Relaxed point defects in Ca3Ti2O7 (Cmc21)

Each is one defect in a periodic cell, named by the atoms that it adds and removes. Nearby atoms may have rearranged, and its site needn't be the most stable one. Unless it was free, the lattice is the bulk crystal's, which may come from another functional.

Mn in place of one Ti atom (Ca24MnO56Ti15, charge +3), loosely relaxed in r2SCAN:
96
Lattice="0 0 10.9018 9.6924 2.7029 5.4509 0 10.8114 5.4509" pbc="T T T"
O 3.733 1.155 2.863
Mn 1.814 1.389 3.004
O 0.103 1.734 2.996
O 1.642 5.178 4.071
O 2.105 2.401 4.405
O 3.802 4.301 5.48
O 5.884 1.669 5.577
O 0.015 3.638 5.66
Ti 1.9 4.106 5.715
Ti 1.938 9.44 5.664
Ca 6.05 3.993 5.765
Ca 3.647 6.67 5.847
O 0.038 9.143 5.773
Ca 3.646 1.358 5.863
O 8.085 2.936 6.824
O 1.637 5.592 6.791
O 1.676 11.07 6.902
O 2.157 2.9 7.197
O 7.511 5.6 7.236
O 2.172 8.307 7.234
Ca 9.636 6.838 8.187
O 5.832 3.65 8.267
O 3.828 6.354 8.268
O 5.866 9.227 8.289
Ti 1.925 1.345 8.385
O 0.001 1.703 8.434
Ti 7.624 4.034 8.381
Ti 1.959 6.809 8.416
Ti 7.788 9.481 8.396
Ca 6.04 6.872 8.545
O 0.031 7.088 8.464
Ca 3.622 9.611 8.501
Ca 3.617 4.054 8.601
O 1.644 10.727 9.401
O 8.085 2.532 9.528
O 8.033 7.934 9.541
O 1.652 5.179 9.566
O 2.137 2.489 9.944
O 7.542 5.19 9.919
O 2.2 7.911 9.94
O 7.588 10.621 9.965
Ca 0 1.295 10.871
Ca 9.669 9.476 10.928
O 3.818 9.89 10.878
O 5.882 1.666 10.994
Ca 9.623 4.009 10.972
O 5.856 7.074 10.986
Ti 1.86 4.056 11.076
O 3.797 4.28 11.126
Ti 7.74 6.755 11.106
O 0.06 9.133 11.112
Ti 7.76 12.164 11.129
Ti 1.978 9.411 11.198
Ca 3.622 1.363 11.342
Ca 6.059 4 11.327
Ca 3.636 6.638 11.301
Ca 6.048 9.425 11.266
O 1.656 11.032 12.205
O 8.039 2.89 12.268
O 1.626 5.58 12.285
O 8.066 8.284 12.257
O 7.541 5.599 12.648
O 2.058 2.774 12.725
O 2.233 8.328 12.668
O 7.585 11.013 12.68
Ca 9.664 6.772 13.621
Ca 9.647 12.138 13.641
O 3.828 6.399 13.735
O 5.875 9.143 13.721
O 3.822 11.819 13.717
O 5.864 3.708 13.756
Ti 7.758 4.057 13.848
Ti 7.776 9.443 13.843
Ti 1.94 6.715 13.865
O 0.032 7.149 13.917
Ca 3.629 4.049 13.961
Ca 6.065 6.798 14.012
Ca 6.045 12.124 14.034
Ca 3.658 9.506 14.097
O 8.048 2.506 14.998
O 8.06 7.895 15.004
O 1.65 10.607 14.994
O 7.543 5.214 15.385
O 2.191 7.91 15.421
O 7.567 10.601 15.393
Ca 9.667 9.457 16.361
O 5.859 7.092 16.478
O 3.832 9.846 16.537
Ti 7.736 6.747 16.576
Ti 7.764 12.16 16.57
O 9.688 6.333 16.693
Ca 6.072 9.434 16.762
O 8.051 8.308 17.729
O 7.598 11.037 18.117
Ca 9.672 12.204 19.087
Ca 6.058 12.193 19.484

Mn in place of one Ti atom (Ca24MnO56Ti15, charge +1, atomic moments summing to 2 μB), loosely relaxed in r2SCAN:
96
Lattice="0 0 10.9018 9.6924 2.7029 5.4509 0 10.8114 5.4509" pbc="T T T"
O 3.741 1.126 2.864
Mn 1.86 1.33 2.977
O 0.081 1.723 2.958
O 1.63 5.21 4.088
O 2.096 2.468 4.465
Ca 0.014 1.332 5.438
O 5.861 1.671 5.543
O 3.818 4.335 5.525
Ca 0.001 6.74 5.464
Ti 1.908 4.04 5.674
Ti 1.934 9.455 5.683
Ca 3.614 1.34 5.827
Ca 6.05 3.99 5.804
O 0.012 9.096 5.756
Ca 3.623 6.665 5.853
O 8.044 2.921 6.796
O 1.635 5.582 6.805
O 1.657 11.018 6.876
O 2.153 2.897 7.212
O 7.53 5.612 7.235
O 2.175 8.284 7.213
Ca 9.689 6.784 8.189
O 5.856 3.681 8.281
O 3.837 6.379 8.277
O 5.855 9.196 8.276
Ti 1.927 1.35 8.395
Ti 7.685 4.044 8.374
Ti 1.944 6.757 8.403
Ti 7.791 9.476 8.397
O 0.008 7.113 8.459
Ca 3.601 9.569 8.52
Ca 3.615 4.075 8.596
Ca 6.053 6.854 8.552
O 8.093 2.523 9.512
O 8.05 7.918 9.526
O 1.643 10.681 9.489
O 1.644 5.192 9.565
O 2.158 2.494 9.945
O 7.557 5.188 9.925
O 2.186 7.916 9.927
O 7.551 10.604 9.957
Ca 0.01 1.313 10.919
O 3.824 9.858 10.915
O 5.876 1.697 10.995
O 3.823 4.333 11.047
O 5.853 7.087 10.974
Ti 1.905 4.023 11.141
Ti 7.755 6.752 11.12
O 0.034 9.101 11.141
Ti 7.763 12.156 11.123
O 9.679 6.377 11.187
Ti 1.955 9.431 11.165
Ca 3.611 1.337 11.345
Ca 6.063 4.021 11.329
Ca 3.629 6.653 11.288
Ca 6.05 9.422 11.286
O 8.072 2.92 12.242
O 8.041 8.312 12.25
O 1.627 5.6 12.272
O 1.636 11.003 12.26
O 2.119 2.844 12.703
O 7.51 5.614 12.666
O 2.223 8.32 12.651
O 7.543 11.023 12.678
Ca 9.688 6.788 13.624
Ca 0.001 9.505 13.628
Ca 9.691 12.17 13.623
O 5.865 3.693 13.742
O 3.83 6.391 13.73
O 5.855 9.132 13.732
O 3.826 11.827 13.723
Ti 7.771 4.057 13.848
Ti 7.766 9.461 13.843
O 9.688 4.434 13.921
Ti 1.946 6.729 13.864
O 0.018 7.16 13.911
Ca 3.617 4.032 14.015
Ca 6.051 6.799 14.034
Ca 6.048 12.158 14.04
Ca 3.637 9.514 14.08
O 8.05 2.492 14.976
O 8.047 7.902 14.99
O 1.636 10.616 15.009
O 7.521 5.205 15.394
O 2.191 7.918 15.399
O 7.537 10.612 15.395
Ca 9.687 9.433 16.348
O 5.853 7.088 16.478
O 3.837 9.828 16.493
Ti 7.754 6.749 16.574
Ti 7.771 12.168 16.581
O 9.683 6.364 16.658
Ca 6.064 9.419 16.76
O 8.049 8.319 17.713
O 7.57 11.048 18.124
Ca 6.049 12.19 19.491

Mn in place of one Ti atom (Ca24MnO56Ti15, charge -1, atomic moments summing to 3.9 μB), loosely relaxed in r2SCAN:
96
Lattice="0 0 10.9018 9.6924 2.7029 5.4509 0 10.8114 5.4509" pbc="T T T"
Ca 0.032 4.073 2.704
Mn 1.908 1.361 2.941
O 0.033 1.723 3.011
O 1.63 5.194 4.084
O 2.145 2.512 4.566
Ca 0.031 1.332 5.41
Ca 0.014 6.712 5.432
O 5.857 1.7 5.539
O 3.84 4.394 5.581
Ti 1.928 4.028 5.662
Ti 1.94 9.473 5.682
Ca 3.631 1.292 5.823
Ca 6.061 4.005 5.869
Ca 3.624 6.699 5.862
O 8.067 2.912 6.791
O 1.621 5.633 6.808
O 1.625 10.996 6.756
O 7.544 5.615 7.23
O 2.173 8.319 7.215
O 2.147 2.925 7.254
Ca 0.008 9.507 8.142
Ca 0.011 4.087 8.165
O 5.881 3.711 8.281
O 3.835 6.419 8.273
O 5.842 9.122 8.28
O 3.792 11.863 8.327
Ti 1.936 1.356 8.397
Ti 7.786 4.053 8.395
Ti 1.932 6.749 8.398
Ti 7.767 9.465 8.396
Ca 3.641 4.108 8.569
Ca 6.058 6.808 8.575
Ca 3.602 9.541 8.583
O 8.06 2.483 9.527
O 1.626 5.197 9.504
O 8.056 7.891 9.518
O 1.591 10.518 9.561
O 7.544 5.186 9.948
O 2.184 2.481 9.955
O 2.159 7.873 9.959
O 7.506 10.593 9.953
Ca 0.019 1.322 10.891
Ca 0.011 6.716 10.879
O 5.849 1.702 11.018
O 3.845 4.422 10.951
O 5.86 7.093 10.988
O 3.83 9.781 11.009
Ti 1.955 4.043 11.139
Ti 7.768 6.749 11.122
Ti 1.91 9.471 11.095
Ti 7.771 12.147 11.117
O 9.677 6.381 11.213
O 9.682 11.756 11.173
Ca 6.059 4.015 11.31
Ca 3.633 6.722 11.311
Ca 6.052 9.406 11.314
Ca 3.612 1.312 11.377
O 8.07 2.923 12.24
O 1.624 5.631 12.233
O 8.047 8.325 12.247
O 1.624 11.019 12.254
O 2.189 2.985 12.655
O 7.507 5.622 12.678
O 2.172 8.299 12.689
O 7.503 11.03 12.678
Ca 0.012 9.478 13.619
O 5.86 3.702 13.722
O 3.835 6.381 13.727
O 5.852 9.108 13.728
O 3.833 11.829 13.695
Ti 7.77 4.054 13.84
Ti 1.943 6.765 13.84
Ti 7.766 9.472 13.846
O 9.684 4.446 13.929
O 9.676 9.863 13.915
Ca 3.624 9.517 14.023
Ca 3.634 4.057 14.068
Ca 6.051 6.794 14.052
Ca 6.052 12.205 14.058
O 8.055 2.488 14.969
O 8.05 7.901 14.975
O 1.63 10.594 14.957
O 7.514 5.19 15.402
O 2.18 7.893 15.388
O 7.502 10.602 15.404
O 3.841 9.811 16.44
O 5.859 7.09 16.465
O 9.688 6.375 16.623
Ti 7.78 6.747 16.571
Ti 7.768 12.155 16.585
O 9.67 11.742 16.684
Ca 6.055 9.407 16.767
O 8.053 8.319 17.7
O 7.499 11.028 18.139
O 9.679 9.841 19.375
Ca 6.031 12.205 19.497

Mn in place of one Ti atom (Ca24MnO56Ti15, charge +2, atomic moments summing to 1.1 μB), loosely relaxed in r2SCAN:
96
Lattice="0 0 10.9018 9.6924 2.7029 5.4509 0 10.8114 5.4509" pbc="T T T"
O 3.763 1.146 2.886
Mn 1.786 1.377 2.956
O 0.031 1.717 2.98
O 1.638 5.21 4.087
O 2.081 2.454 4.423
O 3.818 4.309 5.502
O 5.867 1.655 5.562
O 0.008 3.634 5.672
Ti 1.925 4.076 5.688
Ti 1.949 9.436 5.656
Ca 3.616 1.33 5.805
Ca 6.058 3.978 5.779
Ca 3.64 6.661 5.836
O 0.034 9.125 5.782
O 8.06 2.916 6.802
O 1.633 5.567 6.798
O 1.676 11.022 6.91
O 2.157 2.888 7.193
O 7.503 5.604 7.231
O 2.188 8.271 7.211
Ca 9.672 6.782 8.201
O 5.84 3.654 8.26
O 3.83 6.345 8.269
O 5.864 9.215 8.295
Ti 1.941 1.344 8.393
Ti 7.654 4.025 8.38
Ti 1.961 6.789 8.411
Ti 7.796 9.473 8.397
O 0.004 1.714 8.462
Ca 6.036 6.861 8.548
O 0.02 7.097 8.458
Ca 3.598 9.625 8.507
Ca 3.623 4.05 8.603
O 8.053 2.505 9.523
O 8.041 7.916 9.534
O 1.64 10.698 9.507
O 1.643 5.175 9.563
O 2.155 2.489 9.942
O 7.526 5.184 9.921
O 2.183 7.907 9.928
O 7.589 10.605 9.967
Ca 0.014 1.3 10.911
Ca 9.669 3.987 10.906
Ca 9.688 9.459 10.926
O 3.826 9.847 10.929
O 5.861 1.669 11.016
O 5.852 7.078 10.988
Ti 1.894 4.041 11.104
O 3.814 4.311 11.101
Ti 7.735 6.742 11.105
O 0.031 9.114 11.117
Ti 7.754 12.159 11.129
Ti 1.959 9.444 11.159
Ca 6.062 4.002 11.33
Ca 3.628 6.659 11.287
Ca 6.054 9.419 11.273
Ca 3.609 1.355 11.384
O 8.056 2.9 12.254
O 1.626 5.594 12.271
O 8.073 8.279 12.252
O 1.631 10.992 12.266
O 2.202 8.314 12.645
O 2.071 2.841 12.708
O 7.54 5.603 12.656
O 7.561 11.006 12.676
Ca 9.685 6.772 13.623
O 3.828 6.399 13.725
O 5.871 9.123 13.717
O 3.822 11.815 13.708
Ca 9.678 12.174 13.653
O 5.872 3.714 13.756
Ti 1.939 6.721 13.849
Ti 7.777 9.449 13.846
Ti 7.777 4.047 13.852
O 0.026 7.152 13.919
Ca 3.616 4.032 13.979
Ca 6.06 6.788 14.026
Ca 6.039 12.135 14.04
Ca 3.648 9.504 14.061
O 8.057 2.496 14.994
O 8.066 7.89 14.996
O 1.642 10.607 15.014
O 7.54 5.209 15.392
O 2.195 7.919 15.399
O 7.545 10.594 15.395
Ca 9.679 9.441 16.354
O 5.852 7.094 16.475
O 3.836 9.837 16.515
Ti 7.737 6.742 16.581
Ti 7.746 12.163 16.571
O 9.685 6.346 16.681
Ca 6.068 9.424 16.761
O 8.052 8.307 17.725
O 7.584 11.034 18.12
Ca 9.683 12.21 19.078
Ca 6.042 12.192 19.489

Mn in place of one Ti atom (Ca54MnO126Ti35, atomic moments summing to 2.9 μB), relaxed in r2SCAN:
216
Lattice="9.6924 8.1086 5.4509 -9.6924 8.1086 5.4509 0 0 16.3528" pbc="T T T"
Ca 0.004 4.052 2.736
O 0.025 1.703 2.992
Ca -3.631 4.107 3.132
Ca 3.623 4.052 3.126
O -1.631 5.2 4.076
O 1.622 5.2 4.078
O -2.152 2.493 4.489
O 2.114 2.481 4.454
Ca 0.019 1.317 5.418
O -3.837 4.39 5.543
O 3.823 4.357 5.54
Ca -0.003 6.731 5.45
O 5.855 7.082 5.55
O -5.855 7.121 5.569
O -0.013 3.669 5.747
Ti -1.934 4.049 5.679
Ti 1.913 4.036 5.661
Ti -7.752 6.756 5.686
Ti 7.762 6.75 5.68
Ca 3.627 6.686 5.847
Ca -3.633 6.712 5.854
O -1.646 5.616 6.801
O 1.633 5.601 6.792
O 8.047 8.317 6.795
O -8.033 8.327 6.859
O -2.184 2.916 7.226
O 2.159 2.902 7.206
O -2.165 8.328 7.229
O 2.171 8.317 7.22
Ca -0.006 4.076 8.173
Ca 0.007 9.482 8.176
O -3.844 6.446 8.279
O 3.83 6.409 8.269
O 5.869 9.12 8.28
O -5.904 9.194 8.331
O -3.823 11.827 8.287
O 3.835 11.822 8.285
Ti -1.932 6.764 8.403
Ti 1.929 6.753 8.398
Mn -7.793 9.466 8.395
Ti 7.763 9.457 8.398
Ti -1.92 12.162 8.405
Ti 1.932 12.167 8.403
O -0.004 1.735 8.473
O 0 7.136 8.455
O 0.01 12.552 8.476
Ca -3.644 4.117 8.589
Ca 3.631 4.088 8.579
Ca 6.057 6.792 8.586
Ca -6.084 6.859 8.565
Ca -3.645 9.51 8.595
Ca 3.637 9.503 8.587
O -1.641 5.199 9.524
O 1.63 5.196 9.524
O 8.049 7.898 9.521
O -8.053 7.952 9.516
O -1.628 10.596 9.521
O 1.64 10.608 9.53
O -2.175 2.492 9.949
O 2.168 2.495 9.944
O 2.168 7.895 9.944
O -2.16 7.896 9.951
O -2.15 13.299 9.955
O 2.181 13.322 9.955
Ca 0 1.324 10.896
Ca 0 6.726 10.895
Ca 0.006 12.149 10.911
O -3.835 4.394 11.009
O 3.83 4.395 11
O -5.859 7.102 10.995
O 5.859 7.091 11.005
O -3.827 9.791 11.003
O 3.835 9.788 11.002
Ti -1.933 4.048 11.129
Ti 1.93 4.049 11.126
Ti -7.756 6.763 11.122
Ti 7.763 6.756 11.127
Ti -1.924 9.455 11.129
Ti 1.93 9.451 11.131
O -0.002 3.671 11.189
O 0.006 9.069 11.192
O 0.011 14.505 11.207
Ca -3.636 6.713 11.309
Ca 3.633 6.711 11.319
Ca -6.074 9.421 11.256
Ca 6.064 9.411 11.311
Ca -3.635 12.111 11.309
Ca 3.635 12.105 11.311
O 8.064 8.318 12.247
O -1.629 11.018 12.248
O -1.634 5.612 12.252
O 1.632 5.611 12.254
O -8.06 8.312 12.254
O 1.634 11.013 12.252
O -2.17 2.911 12.675
O 2.164 2.914 12.676
O -2.16 8.318 12.676
O 2.174 8.311 12.677
O -2.163 13.723 12.672
O 2.183 13.715 12.665
Ca -0.002 4.078 13.624
Ca 0.005 9.48 13.628
Ca 0.013 14.912 13.638
O -3.833 6.421 13.73
O 3.832 6.404 13.742
O -5.863 9.124 13.723
O 5.861 9.107 13.728
O -3.829 11.828 13.727
O 3.833 11.805 13.731
Ti -7.76 9.461 13.844
O -0.001 1.735 13.925
Ti -1.93 6.758 13.855
Ti 1.929 6.753 13.857
O 0.004 7.133 13.923
Ti 7.764 9.462 13.852
Ti -1.922 12.166 13.853
Ti 1.936 12.165 13.853
O 0.005 12.55 13.909
Ca -3.635 4.103 14.036
Ca -6.06 6.807 14.038
Ca 6.061 6.797 14.042
Ca -3.637 9.509 14.03
Ca 3.639 9.498 14.044
Ca 3.632 4.086 14.055
O -1.634 5.194 14.977
O 1.639 5.187 14.992
O -8.06 7.902 14.979
O 8.058 7.898 14.977
O -1.627 10.601 14.974
O 1.634 10.607 14.981
O -2.176 2.493 15.4
O 2.169 2.491 15.404
O -2.164 7.897 15.401
O 2.169 7.895 15.401
O -2.164 13.3 15.401
O 2.168 13.321 15.385
Ca 0.001 12.141 16.348
Ca 0.009 1.321 16.376
Ca -0.001 6.731 16.357
O -3.831 9.801 16.449
O -3.834 4.394 16.461
O 3.826 4.364 16.495
O -5.86 7.1 16.454
O 5.857 7.083 16.461
O 3.833 9.8 16.456
O -0.006 3.667 16.639
Ti 1.913 4.037 16.591
Ti -1.933 4.052 16.58
Ti -7.762 6.755 16.578
Ti 7.767 6.753 16.581
O 0.002 9.074 16.646
Ti -1.929 9.458 16.579
Ti 1.931 9.453 16.582
O 0.004 14.494 16.616
Ca -3.636 6.716 16.768
Ca 3.63 6.695 16.766
Ca -6.058 9.417 16.763
Ca 6.058 9.405 16.767
Ca -3.635 12.117 16.764
Ca 3.63 12.118 16.752
O -1.639 5.615 17.702
O 1.627 5.599 17.711
O -8.062 8.313 17.711
O 8.061 8.317 17.702
O -1.632 11.021 17.701
O 1.633 11.018 17.703
O -2.16 2.912 18.127
O 2.13 2.867 18.142
O -2.172 8.323 18.127
O 2.174 8.311 18.122
O -2.158 13.726 18.124
O 2.169 13.73 18.11
Ca -0.001 9.486 19.076
Ca 0.001 14.9 19.067
O -3.833 6.425 19.188
O 3.826 6.398 19.186
O -5.861 9.125 19.169
O 5.858 9.117 19.185
O -3.832 11.828 19.184
O 3.832 11.827 19.174
Ti -1.922 6.76 19.306
Ti 1.932 6.751 19.307
Ti -7.764 9.466 19.31
Ti 7.765 9.46 19.311
Ti -1.926 12.165 19.305
Ti 1.93 12.165 19.302
O -0.001 7.148 19.365
O 0.003 12.552 19.363
Ca -6.058 6.812 19.496
Ca 6.054 6.795 19.487
Ca -3.638 9.505 19.501
Ca 3.632 9.508 19.486
O -8.059 7.911 20.448
O 8.058 7.896 20.427
O -1.631 10.604 20.427
O 1.633 10.608 20.426
O 2.171 7.9 20.848
O 2.169 13.306 20.847
O -2.164 7.904 20.853
O -2.162 13.302 20.852
Ca 0.004 12.137 21.796
O -3.831 9.802 21.923
O 3.833 9.807 21.904
Ti -1.926 9.46 22.035
Ti 1.932 9.454 22.03
O 0.004 9.077 22.095
O 0.003 14.479 22.097
Ca 6.054 9.403 22.205
Ca -3.627 12.12 22.222
Ca 3.633 12.121 22.217
Ca -6.071 9.439 22.261
O -1.621 11.026 23.152
O 1.636 11.021 23.158
O -2.16 13.724 23.579
O 2.176 13.725 23.576
Ca 0.004 14.896 24.528

Co in place of one Ti atom (Ca24CoO56Ti15, charge -1), loosely relaxed in r2SCAN:
96
Lattice="0 0 10.9018 9.6924 2.7029 5.4509 0 10.8114 5.4509" pbc="T T T"
Ca 0.027 4.034 2.739
O 3.826 1.136 2.915
Co 1.893 1.365 2.951
O 1.619 5.218 4.088
O 2.079 2.523 4.459
Ca 0.043 1.314 5.377
O 5.861 1.689 5.535
O 3.824 4.355 5.529
Ca 0.011 6.735 5.45
Ti 1.915 4.016 5.641
Ca 3.607 1.29 5.725
Ti 1.944 9.484 5.696
Ca 3.618 6.671 5.849
O 0.011 9.086 5.764
Ca 6.047 3.999 5.875
O 8.04 2.916 6.783
O 1.622 5.603 6.805
O 1.68 10.999 6.875
O 2.156 2.902 7.21
O 7.52 5.628 7.232
O 2.205 8.293 7.211
Ca 0.01 4.089 8.162
Ca 0.029 9.53 8.182
O 5.857 3.707 8.281
O 3.833 6.371 8.274
O 5.846 9.146 8.281
Ti 1.947 1.352 8.386
Ti 7.791 4.066 8.388
O 9.683 4.381 8.425
Ti 1.94 6.749 8.389
Ti 7.772 9.467 8.399
O 0.003 1.75 8.495
Ca 3.592 9.634 8.533
Ca 3.629 4.076 8.597
Ca 6.045 6.817 8.582
O 8.038 2.48 9.525
O 1.637 5.193 9.541
O 8.055 7.894 9.518
O 1.638 10.642 9.563
O 2.202 2.487 9.946
O 7.535 5.194 9.948
O 2.165 7.899 9.934
O 7.535 10.59 9.962
Ca 0.034 1.314 10.928
Ca 0.01 6.718 10.883
O 5.855 1.694 11.026
O 3.83 4.372 11.04
O 5.848 7.086 10.994
O 3.835 9.788 10.981
Ti 7.763 6.747 11.126
Ti 1.928 9.469 11.09
Ti 7.767 12.153 11.126
Ti 1.926 4.02 11.155
O 9.671 6.373 11.2
O 0 9.063 11.17
Ca 6.069 4.015 11.312
Ca 3.619 6.7 11.307
Ca 6.049 9.406 11.304
Ca 3.613 1.336 11.435
O 8.082 2.923 12.239
O 8.05 8.326 12.243
O 1.62 5.601 12.26
O 1.616 11.002 12.271
O 2.11 2.869 12.676
O 7.524 5.628 12.685
O 2.178 8.305 12.664
O 7.509 11.029 12.678
Ca 0.02 9.495 13.6
O 5.875 3.714 13.718
O 3.825 6.379 13.73
O 5.851 9.105 13.727
O 3.828 11.821 13.67
Ti 7.762 9.47 13.845
Ti 7.784 4.057 13.853
Ti 1.94 6.759 13.851
O 0.001 7.156 13.924
O 9.688 9.85 13.908
Ca 3.624 4.003 14.021
Ca 6.044 6.783 14.044
Ca 3.624 9.518 14.03
Ca 6.042 12.212 14.039
O 8.067 2.482 14.967
O 8.051 7.898 14.972
O 1.633 10.614 15
O 7.511 5.187 15.412
O 2.193 7.918 15.395
O 7.51 10.595 15.403
O 5.848 7.096 16.456
O 3.845 9.839 16.46
O 9.678 6.366 16.632
Ti 7.765 6.749 16.575
Ti 7.764 12.163 16.576
Ca 6.054 9.414 16.769
O 8.053 8.323 17.698
O 7.537 11.03 18.133
Ca 6.055 12.214 19.487

Co in place of one Ti atom (Ca24CoO56Ti15, charge +1, atomic moments summing to 1.9 μB), loosely relaxed in r2SCAN:
96
Lattice="0 0 10.9018 9.6924 2.7029 5.4509 0 10.8114 5.4509" pbc="T T T"
O 3.711 1.131 2.886
Co 1.863 1.359 2.946
O 0.126 1.71 2.975
O 1.628 5.224 4.09
O 2.115 2.477 4.452
Ca 0.026 1.297 5.418
O 5.868 1.673 5.547
O 3.816 4.328 5.524
Ti 1.901 4.04 5.671
Ti 1.946 9.441 5.666
Ca 3.619 1.323 5.818
Ca 6.052 3.986 5.792
Ca 3.626 6.655 5.849
O 0.026 9.112 5.773
O 8.07 2.934 6.807
O 1.629 5.576 6.803
O 1.668 11.037 6.885
O 2.149 2.89 7.201
O 7.545 5.602 7.242
O 2.191 8.278 7.207
Ca 9.691 6.786 8.19
Ca 0.005 9.483 8.194
O 5.843 3.669 8.269
O 3.836 6.367 8.276
O 5.85 9.212 8.296
Ti 1.926 1.348 8.388
Ti 7.653 4.025 8.384
Ti 1.948 6.767 8.397
Ti 7.792 9.477 8.398
Ca 6.053 6.862 8.544
O 0.01 7.114 8.456
Ca 3.584 9.583 8.534
Ca 3.609 4.073 8.588
O 8.063 2.509 9.513
O 8.051 7.917 9.525
O 1.625 10.673 9.497
O 1.642 5.193 9.562
O 2.155 2.502 9.939
O 7.569 5.178 9.919
O 2.188 7.916 9.921
O 7.564 10.608 9.97
Ca 0.012 1.311 10.903
Ca 9.69 9.448 10.919
O 3.829 9.843 10.938
O 5.867 1.69 11.019
O 5.856 7.072 10.963
Ti 1.895 4.033 11.12
O 3.817 4.331 11.058
Ti 7.758 6.747 11.118
O 0.029 9.106 11.132
Ti 1.959 9.444 11.147
Ti 7.769 12.151 11.129
O 9.682 6.357 11.17
Ca 3.607 1.349 11.344
Ca 6.066 4.021 11.334
Ca 3.631 6.664 11.288
Ca 6.048 9.411 11.279
O 8.074 2.919 12.242
O 8.046 8.305 12.248
O 1.621 5.603 12.273
O 1.633 10.997 12.271
O 2.205 8.317 12.644
O 2.125 2.863 12.696
O 7.506 5.613 12.666
O 7.544 11.025 12.682
Ca 9.682 6.79 13.62
Ca 0.003 9.506 13.615
O 5.862 3.682 13.745
O 3.826 6.398 13.733
O 5.856 9.133 13.725
O 3.821 11.832 13.724
Ti 7.772 4.057 13.845
Ti 1.939 6.73 13.847
Ti 7.766 9.461 13.845
O 9.686 4.435 13.927
O 0.017 7.166 13.922
Ca 3.622 4.038 14.018
Ca 6.053 6.803 14.036
Ca 3.637 9.515 14.051
Ca 6.043 12.139 14.053
O 8.05 2.491 14.979
O 8.046 7.901 14.993
O 1.636 10.622 15.018
O 7.516 5.208 15.393
O 2.204 7.932 15.397
O 7.533 10.601 15.402
Ca 9.684 9.442 16.342
O 5.853 7.089 16.492
O 3.837 9.847 16.501
Ti 7.756 6.746 16.576
Ti 7.765 12.166 16.58
O 9.681 6.364 16.661
Ca 6.061 9.425 16.774
O 8.049 8.32 17.72
O 7.572 11.05 18.13
Ca 6.056 12.183 19.494

Co in place of one Ti atom (Ca24CoO56Ti15, charge +3, atomic moments summing to 1.9 μB), loosely relaxed in r2SCAN:
96
Lattice="0 0 10.9018 9.6924 2.7029 5.4509 0 10.8114 5.4509" pbc="T T T"
O 3.758 1.156 2.881
Co 1.826 1.38 2.943
O 0.051 1.73 3.001
O 1.644 5.196 4.083
O 2.1 2.444 4.413
Ca 0 1.293 5.429
O 3.802 4.279 5.527
O 5.883 1.663 5.553
Ti 1.967 9.402 5.635
Ti 1.881 4.08 5.683
Ca 3.627 1.339 5.789
Ca 6.055 3.989 5.792
Ca 3.638 6.639 5.84
O 0.047 9.16 5.774
O 8.061 2.932 6.816
O 1.634 5.578 6.795
O 1.677 11.072 6.933
O 2.108 2.88 7.193
O 7.518 5.606 7.233
O 2.178 8.295 7.217
Ca 9.66 6.788 8.191
O 5.837 3.672 8.274
O 3.826 6.362 8.278
O 5.867 9.231 8.307
Ti 1.944 1.337 8.383
Ti 7.653 4.035 8.385
Ti 1.953 6.795 8.405
Ti 7.793 9.478 8.391
O 0.001 1.688 8.479
Ca 6.041 6.868 8.54
O 0.024 7.101 8.456
Ca 3.61 9.622 8.509
Ca 3.61 4.06 8.567
O 8.046 2.517 9.529
O 8.036 7.925 9.547
O 1.644 10.713 9.479
O 1.645 5.183 9.559
O 2.141 2.496 9.94
O 7.539 5.199 9.923
O 2.182 7.916 9.928
O 7.601 10.617 9.97
Ca 9.673 9.466 10.926
O 3.825 9.852 10.927
O 5.877 1.66 11.023
O 5.851 7.066 10.992
Ti 1.87 4.054 11.071
O 3.8 4.286 11.098
O 9.683 6.359 11.144
Ti 7.738 6.75 11.108
O 0.046 9.138 11.114
Ti 7.762 12.158 11.134
Ti 1.977 9.432 11.173
Ca 6.062 3.998 11.311
Ca 3.632 6.645 11.288
Ca 6.056 9.41 11.259
Ca 3.623 1.367 11.36
O 8.062 2.912 12.26
O 1.625 5.593 12.274
O 8.054 8.297 12.262
O 1.647 10.997 12.268
O 2.075 2.823 12.72
O 7.543 5.608 12.667
O 2.207 8.314 12.652
O 7.581 11.021 12.678
Ca 9.661 6.792 13.621
O 5.874 3.697 13.75
O 3.824 6.387 13.741
O 5.868 9.158 13.733
O 3.823 11.845 13.707
Ca 9.674 12.185 13.661
Ti 7.756 4.057 13.842
Ti 1.942 6.707 13.827
Ti 7.77 9.445 13.842
O 0.032 7.142 13.929
Ca 3.629 4.011 13.996
Ca 6.055 6.81 14.018
Ca 3.651 9.511 14.041
Ca 6.053 12.145 14.039
O 8.047 2.501 14.993
O 8.056 7.904 15.001
O 1.663 10.619 15.026
O 7.535 5.218 15.386
O 2.207 7.921 15.406
O 7.567 10.606 15.401
Ca 9.69 4.013 16.363
Ca 9.667 9.457 16.361
O 5.851 7.088 16.477
O 3.835 9.856 16.53
Ti 7.735 6.751 16.581
Ti 7.767 12.166 16.571
O 9.686 6.357 16.676
Ca 6.068 9.432 16.763
O 8.044 8.315 17.728
O 7.612 11.039 18.125
Ca 9.685 12.199 19.074
Ca 6.063 12.175 19.471
